Relaxed point defects in InBiSn6Te8 (Pm)

Each is one defect in a periodic cell, named by the atoms that it adds and removes. Nearby atoms may have rearranged, and its site needn't be the most stable one. Unless it was free, the lattice is the bulk crystal's, which may come from another functional.

One interstitial H atom (Bi2HIn2Sn12Te16, net moment 0.3 μB), relaxed in r2SCAN with the lattice free:
33
Lattice="0.0102 -9.0231 0.0064 -9.1811 -9.0127 -0.1011 -0.2883 -18.0368 -12.8576" pbc="T T T"
Bi -9.415 -31.522 -12.908
Sn -4.761 -27.004 -12.869
Sn -4.704 -22.507 -12.839
In -8.879 -27.026 -12.509
Te -4.843 -27.034 -9.752
Te -4.823 -22.522 -9.75
Te -0.267 -22.528 -9.698
Sn -6.887 -24.757 -9.572
Sn -6.9 -20.295 -9.575
Sn -2.333 -20.266 -9.567
Te -0.224 -18.016 -9.617
Sn -2.343 -15.771 -9.57
Te -7.068 -24.749 -6.556
Te -7.07 -20.294 -6.562
Sn -9.21 -22.529 -6.477
Te -2.516 -20.299 -6.53
Te -2.515 -15.723 -6.535
Bi -4.634 -18.02 -6.428
Sn -4.73 -13.503 -6.412
In -0.156 -8.996 -6.337
Te -4.757 -18.017 -3.308
Te -4.803 -13.503 -3.345
Te -0.161 -13.508 -3.27
Te -0.18 -8.995 -3.302
Sn -6.828 -15.748 -3.217
Sn -6.844 -11.276 -3.247
Sn -2.199 -6.802 -3.16
Sn -2.188 -11.198 -3.138
H -0.847 -8.964 -0.465
Te -6.881 -15.777 -0.129
Te -6.955 -11.273 -0.149
Te -2.405 -11.311 -0.086
Te -2.44 -6.672 -0.102
